Relaxed crystal structures

ZnPbSb2 (I-42d), relaxed in r2SCAN+rVV10:
{"group": "I-42d", "cell": {"a": 6.353, "c": 12.854}, "sites": [["Zn", "4a", 0, 0, 0], ["Pb", "4b", 0, 0, 0.5], ["Sb", "8d", 0.2118, 0.25, 0.125]]}
